Relaxed structures from a DFT study of acetic acid adsorbed on Si(100)-(2×1), with one NH2 and one H on each dimer, and every NH2 on the same side of the row

They can include metastable forms and reference structures, such as a clean host or a free molecule. Learned potentials proposed many of the starting structures, and made any amorphous part.

A slab (H28N4Si56), relaxed in r2SCAN+rVV10 with the first 32 atoms held:
88
Lattice="10.8715 0 0 0 10.8715 0 0 0 28" pbc="T T F"
H 0.806 0.806 5.006
H 6.239 0.804 5
H 1.912 1.912 5.006
H 7.35 1.914 5
H 3.524 3.524 5.006
H 8.957 3.522 5
H 4.63 4.63 5.006
H 10.068 4.632 5
H 0.804 6.239 5
H 6.242 6.242 5.006
H 7.348 7.348 5.006
H 1.914 7.35 5
H 3.522 8.957 5
H 8.959 8.959 5.006
H 4.632 10.068 5
H 10.066 10.066 5.006
Si 0 0 5.928
Si 5.436 0 5.928
Si 2.718 2.718 5.928
Si 8.154 2.718 5.928
Si 0 5.436 5.928
Si 5.436 5.436 5.928
Si 2.718 8.154 5.928
Si 8.154 8.154 5.928
Si 4.077 1.359 7.287
Si 9.513 1.359 7.287
Si 1.359 4.077 7.287
Si 6.795 4.077 7.287
Si 4.077 6.795 7.287
Si 9.513 6.795 7.287
Si 1.359 9.513 7.287
Si 6.795 9.513 7.287
Si 8.131 0.024 8.644
Si 5.458 2.696 8.643
Si 10.849 2.741 8.644
Si 8.176 5.414 8.643
Si 2.695 5.459 8.644
Si 0.023 8.132 8.643
Si 5.413 8.177 8.644
Si 2.74 10.85 8.643
Si 1.36 1.36 9.92
Si 4.078 4.078 9.92
Si 6.795 6.796 9.92
Si 9.513 9.514 9.92
Si 6.794 1.36 10.082
Si 9.512 4.078 10.082
Si 1.358 6.795 10.082
Si 4.076 9.513 10.082
Si 2.722 2.716 11.238
Si 5.44 5.434 11.237
Si 8.158 8.152 11.238
Si 0.004 10.87 11.237
Si 8.159 2.712 11.481
Si 0.005 5.43 11.48
Si 2.723 8.148 11.481
Si 5.441 10.866 11.481
Si 9.605 1.296 12.728
Si 4.008 1.428 12.725
Si 1.452 4.014 12.728
Si 6.726 4.146 12.725
Si 4.17 6.732 12.728
Si 9.444 6.864 12.725
Si 6.887 9.45 12.728
Si 1.29 9.582 12.725
Si 2.209 0.508 13.938
Si 4.927 3.226 13.938
Si 7.645 5.943 13.938
Si 10.363 8.661 13.938
Si 0.522 2.239 13.97
Si 3.24 4.957 13.97
Si 5.959 7.674 13.97
Si 8.677 10.392 13.97
H 2.587 0.13 15.338
H 5.306 2.848 15.338
H 8.024 5.564 15.338
H 10.742 8.283 15.337
N 8.37 0.016 15.613
N 0.215 2.735 15.613
N 2.933 5.453 15.613
N 5.652 8.17 15.613
H 7.867 0.887 15.73
H 10.581 3.605 15.727
H 2.431 6.324 15.728
H 5.148 9.04 15.729
H 10.676 2.034 16.218
H 2.521 4.753 16.218
H 5.243 7.469 16.219
H 7.959 10.187 16.218

A slab (C2H32N4O2Si56), relaxed in r2SCAN+rVV10 with the first 32 atoms held:
96
Lattice="10.8715 0 0 0 10.8715 0 0 0 32" pbc="T T F"
H 0.806 0.806 5.006
H 6.239 0.804 5
H 1.912 1.912 5.006
H 7.35 1.914 5
H 3.524 3.524 5.006
H 8.957 3.522 5
H 4.63 4.63 5.006
H 10.068 4.632 5
H 0.804 6.239 5
H 6.242 6.242 5.006
H 7.348 7.348 5.006
H 1.914 7.35 5
H 3.522 8.957 5
H 8.959 8.959 5.006
H 4.632 10.068 5
H 10.066 10.066 5.006
Si 0 0 5.928
Si 5.436 0 5.928
Si 2.718 2.718 5.928
Si 8.154 2.718 5.928
Si 0 5.436 5.928
Si 5.436 5.436 5.928
Si 2.718 8.154 5.928
Si 8.154 8.154 5.928
Si 4.077 1.359 7.287
Si 9.513 1.359 7.287
Si 1.359 4.077 7.287
Si 6.795 4.077 7.287
Si 4.077 6.795 7.287
Si 9.513 6.795 7.287
Si 1.359 9.513 7.287
Si 6.795 9.513 7.287
Si 8.129 0.023 8.643
Si 5.457 2.696 8.643
Si 10.85 2.741 8.644
Si 8.178 5.412 8.643
Si 2.695 5.459 8.643
Si 0.022 8.131 8.642
Si 5.413 8.177 8.645
Si 2.739 10.851 8.645
Si 1.36 1.362 9.924
Si 4.077 4.078 9.919
Si 6.796 6.793 9.918
Si 9.509 9.511 9.916
Si 6.792 1.359 10.081
Si 9.516 4.077 10.084
Si 1.359 6.795 10.081
Si 4.076 9.513 10.083
Si 2.725 2.719 11.243
Si 5.443 5.429 11.236
Si 8.16 8.145 11.237
Si 0.001 10.863 11.233
Si 5.436 -0.001 11.483
Si 8.157 2.712 11.477
Si 0.012 5.429 11.483
Si 2.72 8.149 11.48
Si 9.573 1.262 12.721
Si 4.005 1.432 12.734
Si 1.454 4.013 12.737
Si 6.728 4.142 12.724
Si 4.155 6.715 12.72
Si 9.444 6.856 12.725
Si 6.866 9.43 12.72
Si 1.289 9.586 12.724
Si 2.204 0.512 13.942
Si 0.48 2.225 13.925
Si 7.638 5.948 13.929
Si 10.37 8.653 13.936
Si 4.939 3.219 13.95
Si 3.253 4.947 13.996
Si 5.916 7.667 13.963
Si 8.643 10.338 13.973
H 2.59 0.092 15.32
H 5.338 2.836 15.341
H 8.019 5.566 15.328
H 10.746 8.282 15.339
N 5.388 8.191 15.529
N 10.777 2.679 15.553
H 9.788 2.902 15.576
N 3.008 5.458 15.637
N 8.134 10.607 15.621
H 7.361 0.373 15.767
H 2.382 6.235 15.8
H 0.422 3.466 15.935
H 4.884 7.507 16.081
H 6.072 8.679 16.094
H 2.856 4.721 16.317
H 8.851 10.781 16.314
H 0.513 1.668 16.742
O 2.552 2.726 16.895
O 1.061 1.136 17.416
C 2.262 1.693 17.478
H 3.571 0.057 17.699
C 3.235 0.905 18.3
H 4.093 1.52 18.557
H 2.757 0.505 19.193

A slab (C2H32N4O2Si56), relaxed in r2SCAN+rVV10 with the first 32 atoms held:
96
Lattice="10.8715 0 0 0 10.8715 0 0 0 32" pbc="T T F"
H 0.806 0.806 5.006
H 6.239 0.804 5
H 1.912 1.912 5.006
H 7.35 1.914 5
H 3.524 3.524 5.006
H 8.957 3.522 5
H 4.63 4.63 5.006
H 10.068 4.632 5
H 0.804 6.239 5
H 6.242 6.242 5.006
H 7.348 7.348 5.006
H 1.914 7.35 5
H 3.522 8.957 5
H 8.959 8.959 5.006
H 4.632 10.068 5
H 10.066 10.066 5.006
Si 0 0 5.928
Si 5.436 0 5.928
Si 2.718 2.718 5.928
Si 8.154 2.718 5.928
Si 0 5.436 5.928
Si 5.436 5.436 5.928
Si 2.718 8.154 5.928
Si 8.154 8.154 5.928
Si 4.077 1.359 7.287
Si 9.513 1.359 7.287
Si 1.359 4.077 7.287
Si 6.795 4.077 7.287
Si 4.077 6.795 7.287
Si 9.513 6.795 7.287
Si 1.359 9.513 7.287
Si 6.795 9.513 7.287
Si 8.132 0.024 8.643
Si 5.456 2.698 8.645
Si 10.847 2.742 8.645
Si 8.174 5.415 8.643
Si 2.696 5.458 8.644
Si 0.025 8.13 8.643
Si 5.412 8.177 8.645
Si 2.742 10.847 8.642
Si 1.359 1.356 9.914
Si 4.077 4.082 9.926
Si 6.794 6.795 9.922
Si 9.513 9.51 9.916
Si 6.795 1.361 10.079
Si 9.51 4.081 10.083
Si 1.362 6.794 10.083
Si 4.075 9.512 10.083
Si 2.724 2.706 11.233
Si 5.44 5.439 11.248
Si 8.16 8.15 11.236
Si 0.009 10.86 11.231
Si 8.152 2.72 11.48
Si 0.001 5.437 11.482
Si 2.726 8.143 11.486
Si 5.444 10.866 11.476
Si 9.594 1.284 12.706
Si 4.013 1.426 12.721
Si 1.425 3.985 12.716
Si 6.726 4.154 12.736
Si 4.172 6.735 12.746
Si 9.439 6.866 12.732
Si 6.88 9.441 12.72
Si 1.293 9.579 12.725
Si 2.212 0.509 13.926
Si 4.924 3.229 13.939
Si 3.198 4.941 13.931
Si 10.361 8.667 13.942
Si 0.484 2.213 13.963
Si 7.654 5.94 13.96
Si 5.975 7.673 13.995
Si 8.664 10.391 13.959
H 2.59 0.134 15.327
H 5.314 2.815 15.323
H 10.738 8.292 15.342
H 8.043 5.565 15.352
N 10.79 2.675 15.54
N 8.339 0.06 15.591
H 7.753 0.885 15.65
N 2.601 5.364 15.558
H 1.61 5.581 15.571
N 5.737 8.185 15.635
H 5.132 8.978 15.801
H 10.201 1.988 16
H 3.109 6.147 15.962
H 0.598 3.033 16.198
H 7.949 10.223 16.203
H 5.569 7.451 16.315
H 3.233 4.35 16.755
O 5.216 5.503 16.918
O 3.789 3.861 17.451
C 4.955 4.484 17.536
H 6.391 2.978 17.868
C 5.931 3.791 18.436
H 6.709 4.482 18.746
H 5.428 3.349 19.294

A slab (C2H32N4O2Si56), relaxed in r2SCAN+rVV10 with the first 32 atoms held:
96
Lattice="10.8715 0 0 0 10.8715 0 0 0 32" pbc="T T F"
H 0.806 0.806 5.006
H 6.239 0.804 5
H 1.912 1.912 5.006
H 7.35 1.914 5
H 3.524 3.524 5.006
H 8.957 3.522 5
H 4.63 4.63 5.006
H 10.068 4.632 5
H 0.804 6.239 5
H 6.242 6.242 5.006
H 7.348 7.348 5.006
H 1.914 7.35 5
H 3.522 8.957 5
H 8.959 8.959 5.006
H 4.632 10.068 5
H 10.066 10.066 5.006
Si 0 0 5.928
Si 5.436 0 5.928
Si 2.718 2.718 5.928
Si 8.154 2.718 5.928
Si 0 5.436 5.928
Si 5.436 5.436 5.928
Si 2.718 8.154 5.928
Si 8.154 8.154 5.928
Si 4.077 1.359 7.287
Si 9.513 1.359 7.287
Si 1.359 4.077 7.287
Si 6.795 4.077 7.287
Si 4.077 6.795 7.287
Si 9.513 6.795 7.287
Si 1.359 9.513 7.287
Si 6.795 9.513 7.287
Si 8.13 0.021 8.646
Si 5.459 2.687 8.642
Si 10.848 2.744 8.644
Si 8.179 5.418 8.643
Si 2.693 5.459 8.642
Si 0.015 8.133 8.646
Si 5.416 8.179 8.645
Si 2.745 10.851 8.642
Si 1.362 1.361 9.914
Si 4.072 4.067 9.908
Si 6.805 6.805 9.923
Si 9.502 9.509 9.93
Si 6.792 1.352 10.088
Si 9.511 4.08 10.083
Si 1.353 6.795 10.078
Si 4.087 9.523 10.083
Si 2.718 2.717 11.24
Si 5.452 5.415 11.205
Si 0.01 10.866 11.223
Si 8.144 8.161 11.275
Si 8.158 2.708 11.474
Si -0.001 5.436 11.486
Si 2.722 8.159 11.459
Si 5.447 10.864 11.51
Si 9.606 1.286 12.704
Si 4.002 1.437 12.735
Si 1.439 4.011 12.732
Si 6.728 4.147 12.715
Si 4.166 6.713 12.661
Si 9.447 6.871 12.746
Si 1.294 9.584 12.713
Si 6.883 9.452 12.803
Si 2.201 0.509 13.937
Si 4.925 3.243 13.94
Si 3.235 4.971 13.943
Si 7.646 5.934 13.942
Si 0.502 2.231 13.965
Si 5.911 7.626 13.955
Si 10.39 8.663 13.956
Si 8.714 10.404 14.007
H 2.577 0.125 15.335
H 5.3 2.879 15.345
H 8.014 5.503 15.327
H 10.838 8.279 15.329
N 8.502 0.1 15.633
N 0.141 2.706 15.601
N 2.928 5.559 15.569
H 2.147 6.203 15.642
N 5.3 7.935 15.599
H 10.57 3.609 15.712
H 7.896 0.898 15.77
H 4.428 7.435 15.77
H 5.17 8.914 15.826
H 10.498 2.017 16.139
H 2.807 4.843 16.276
H 8.308 10.244 16.312
O 8.354 8.235 16.644
H 6.244 7.314 16.794
C 8.031 7.374 17.448
O 6.81 6.886 17.536
H 9.153 5.708 18.123
C 8.99 6.747 18.417
H 9.935 7.282 18.409
H 8.562 6.731 19.419

A slab (C2H32N4O2Si56), relaxed in r2SCAN+rVV10 with the first 32 atoms held:
96
Lattice="10.8715 0 0 0 10.8715 0 0 0 32" pbc="T T F"
H 0.806 0.806 5.006
H 6.239 0.804 5
H 1.912 1.912 5.006
H 7.35 1.914 5
H 3.524 3.524 5.006
H 8.957 3.522 5
H 4.63 4.63 5.006
H 10.068 4.632 5
H 0.804 6.239 5
H 6.242 6.242 5.006
H 7.348 7.348 5.006
H 1.914 7.35 5
H 3.522 8.957 5
H 8.959 8.959 5.006
H 4.632 10.068 5
H 10.066 10.066 5.006
Si 0 0 5.928
Si 5.436 0 5.928
Si 2.718 2.718 5.928
Si 8.154 2.718 5.928
Si 0 5.436 5.928
Si 5.436 5.436 5.928
Si 2.718 8.154 5.928
Si 8.154 8.154 5.928
Si 4.077 1.359 7.287
Si 9.513 1.359 7.287
Si 1.359 4.077 7.287
Si 6.795 4.077 7.287
Si 4.077 6.795 7.287
Si 9.513 6.795 7.287
Si 1.359 9.513 7.287
Si 6.795 9.513 7.287
Si 8.127 0.022 8.643
Si 5.458 2.689 8.644
Si 10.852 2.74 8.643
Si 8.178 5.418 8.644
Si 2.696 5.457 8.64
Si 0.014 8.134 8.645
Si 5.415 8.18 8.644
Si 2.746 10.852 8.645
Si 1.365 1.363 9.921
Si 4.072 4.069 9.915
Si 6.802 6.807 9.922
Si 9.497 9.51 9.926
Si 6.787 1.347 10.087
Si 9.511 4.073 10.077
Si 1.361 6.796 10.07
Si 4.094 9.527 10.086
Si 5.449 5.423 11.212
Si 0 10.868 11.22
Si 2.727 2.712 11.254
Si 8.134 8.171 11.274
Si 8.157 2.699 11.468
Si 0.011 5.428 11.466
Si 2.728 8.159 11.455
Si 5.449 10.865 11.525
Si 9.593 1.278 12.711
Si 1.439 4.014 12.731
Si 6.726 4.134 12.703
Si 4.159 6.721 12.679
Si 9.458 6.861 12.707
Si 1.303 9.589 12.697
Si 4.009 1.433 12.761
Si 6.877 9.454 12.824
Si 2.18 0.519 13.927
Si 4.931 3.249 13.945
Si 3.241 4.965 13.944
Si 7.667 5.923 13.898
Si 10.402 8.646 13.913
Si 0.488 2.238 13.954
Si 5.934 7.6 13.951
Si 8.726 10.372 14.009
H 2.48 0.114 15.33
H 8.018 5.559 15.311
H 10.789 8.266 15.314
H 5.315 2.952 15.355
N 0.123 2.703 15.596
N 2.98 5.523 15.59
N 5.381 7.79 15.634
H 10.607 3.631 15.708
H 2.327 6.293 15.685
N 8.534 10.819 15.68
O 5.606 0.26 15.855
H 7.61 0.296 15.924
H 4.774 7.006 15.885
H 10.401 2.045 16.091
H 2.72 4.806 16.256
H 6.156 7.791 16.291
H 4.595 9.099 16.32
H 8.812 10.118 16.353
C 4.746 0.094 16.704
O 4.181 9.795 16.942
H 3.296 1.581 17.084
C 4.201 1.197 17.564
H 4.923 2.006 17.637
H 3.921 0.826 18.548

A slab (C2H32N4O2Si56), relaxed in r2SCAN+rVV10 with the first 32 atoms held:
96
Lattice="10.8715 0 0 0 10.8715 0 0 0 32" pbc="T T F"
H 0.806 0.806 5.006
H 6.239 0.804 5
H 1.912 1.912 5.006
H 7.35 1.914 5
H 3.524 3.524 5.006
H 8.957 3.522 5
H 4.63 4.63 5.006
H 10.068 4.632 5
H 0.804 6.239 5
H 6.242 6.242 5.006
H 7.348 7.348 5.006
H 1.914 7.35 5
H 3.522 8.957 5
H 8.959 8.959 5.006
H 4.632 10.068 5
H 10.066 10.066 5.006
Si 0 0 5.928
Si 5.436 0 5.928
Si 2.718 2.718 5.928
Si 8.154 2.718 5.928
Si 0 5.436 5.928
Si 5.436 5.436 5.928
Si 2.718 8.154 5.928
Si 8.154 8.154 5.928
Si 4.077 1.359 7.287
Si 9.513 1.359 7.287
Si 1.359 4.077 7.287
Si 6.795 4.077 7.287
Si 4.077 6.795 7.287
Si 9.513 6.795 7.287
Si 1.359 9.513 7.287
Si 6.795 9.513 7.287
Si 8.133 0.025 8.645
Si 5.46 2.7 8.642
Si 10.851 2.729 8.647
Si 2.694 5.46 8.641
Si 0.023 8.13 8.645
Si 5.435 8.167 8.642
Si 2.72 10.857 8.635
Si 8.172 5.422 8.652
Si 4.077 4.082 9.917
Si 9.512 9.512 9.924
Si 1.339 1.342 9.952
Si 6.823 6.816 9.964
Si 4.072 9.513 10.022
Si 6.798 1.365 10.078
Si 9.509 4.068 10.068
Si 1.357 6.791 10.08
Si 2.709 2.725 11.232
Si 5.44 5.438 11.242
Si 8.18 8.201 11.305
Si 10.856 10.829 11.287
Si 5.395 0.003 11.415
Si 2.76 8.151 11.434
Si 8.175 2.708 11.488
Si 10.862 5.417 11.465
Si 4.006 1.435 12.695
Si 1.405 3.982 12.727
Si 6.737 4.156 12.724
Si 4.131 6.705 12.729
Si 6.768 9.469 12.698
Si 1.369 9.569 12.708
Si 9.586 1.26 12.769
Si 9.471 6.853 12.751
Si 2.248 0.511 13.942
Si 4.914 3.239 13.904
Si 7.64 5.963 13.943
Si 0.507 2.19 13.997
Si 3.188 4.907 13.955
Si 5.904 7.648 13.957
Si 0.075 8.151 14.048
Si 8.161 10.757 14.069
H 1.019 7.223 14.751
H 7.287 1.938 14.889
O 8.739 9.498 14.992
N 7.468 0.993 15.2
H 2.697 0.142 15.319
H 5.241 2.892 15.325
H 7.982 5.581 15.353
C 10.053 9.189 15.432
N 0.049 2.539 15.645
N 2.752 5.127 15.633
N 5.441 7.937 15.615
O 10.822 10.361 15.582
H 6.693 0.686 15.774
H 9.98 2.883 15.789
H 1.969 5.749 15.797
H 4.585 8.456 15.766
H 10.414 0.1 16.216
H 0.704 3.11 16.166
H 3.514 5.407 16.24
H 6.165 8.295 16.225
H 9.335 7.529 16.61
C 9.912 8.445 16.746
H 0.023 8.192 17.146
H 9.386 9.083 17.465

A slab (H28N4Si56), relaxed in r2SCAN+rVV10 with the first 32 atoms held:
88
Lattice="10.8715 0 0 0 10.8715 0 0 0 28" pbc="T T F"
H 0.806 0.806 5.006
H 6.239 0.804 5
H 1.912 1.912 5.006
H 7.35 1.914 5
H 3.524 3.524 5.006
H 8.957 3.522 5
H 4.63 4.63 5.006
H 10.068 4.632 5
H 0.804 6.239 5
H 6.242 6.242 5.006
H 7.348 7.348 5.006
H 1.914 7.35 5
H 3.522 8.957 5
H 8.959 8.959 5.006
H 4.632 10.068 5
H 10.066 10.066 5.006
Si 0 0 5.928
Si 5.436 0 5.928
Si 2.718 2.718 5.928
Si 8.154 2.718 5.928
Si 0 5.436 5.928
Si 5.436 5.436 5.928
Si 2.718 8.154 5.928
Si 8.154 8.154 5.928
Si 4.077 1.359 7.287
Si 9.513 1.359 7.287
Si 1.359 4.077 7.287
Si 6.795 4.077 7.287
Si 4.077 6.795 7.287
Si 9.513 6.795 7.287
Si 1.359 9.513 7.287
Si 6.795 9.513 7.287
Si 8.13 0.023 8.643
Si 5.455 2.697 8.644
Si 10.849 2.742 8.645
Si 8.179 5.412 8.642
Si 2.695 5.459 8.644
Si 0.023 8.13 8.642
Si 5.413 8.178 8.644
Si 2.739 10.853 8.644
Si 1.361 1.364 9.925
Si 4.072 4.075 9.923
Si 6.798 6.794 9.916
Si 9.513 9.511 9.916
Si 6.793 1.361 10.079
Si 9.517 4.08 10.084
Si 1.357 6.792 10.082
Si 4.075 9.515 10.081
Si 5.444 5.429 11.232
Si 8.162 8.145 11.235
Si 0.005 10.865 11.233
Si 2.714 2.723 11.253
Si 5.438 0 11.479
Si 8.16 2.712 11.474
Si 0.013 5.427 11.49
Si 2.718 8.151 11.477
Si 9.579 1.27 12.716
Si 4.005 1.429 12.731
Si 6.734 4.148 12.721
Si 4.158 6.721 12.711
Si 9.446 6.861 12.726
Si 6.867 9.429 12.714
Si 1.287 9.58 12.728
Si 1.432 4 12.762
Si 2.212 0.502 13.943
Si 4.938 3.225 13.935
Si 7.639 5.953 13.929
Si 10.358 8.665 13.94
Si 0.483 2.183 13.968
Si 3.247 4.95 13.968
Si 5.917 7.67 13.96
Si 8.633 10.359 13.963
H 2.576 0.138 15.349
H 5.312 2.854 15.339
H 8.016 5.569 15.328
H 10.738 8.288 15.34
N 5.386 8.199 15.521
N 10.832 2.42 15.62
N 3.009 5.485 15.617
N 8.105 10.68 15.595
H 7.231 0.312 15.677
H 10.067 3.067 15.767
H 2.336 6.228 15.757
H 4.857 7.533 16.068
H 6.063 8.685 16.096
H 8.793 0.252 16.194
H 0.674 2.588 16.316
H 2.865 4.773 16.321
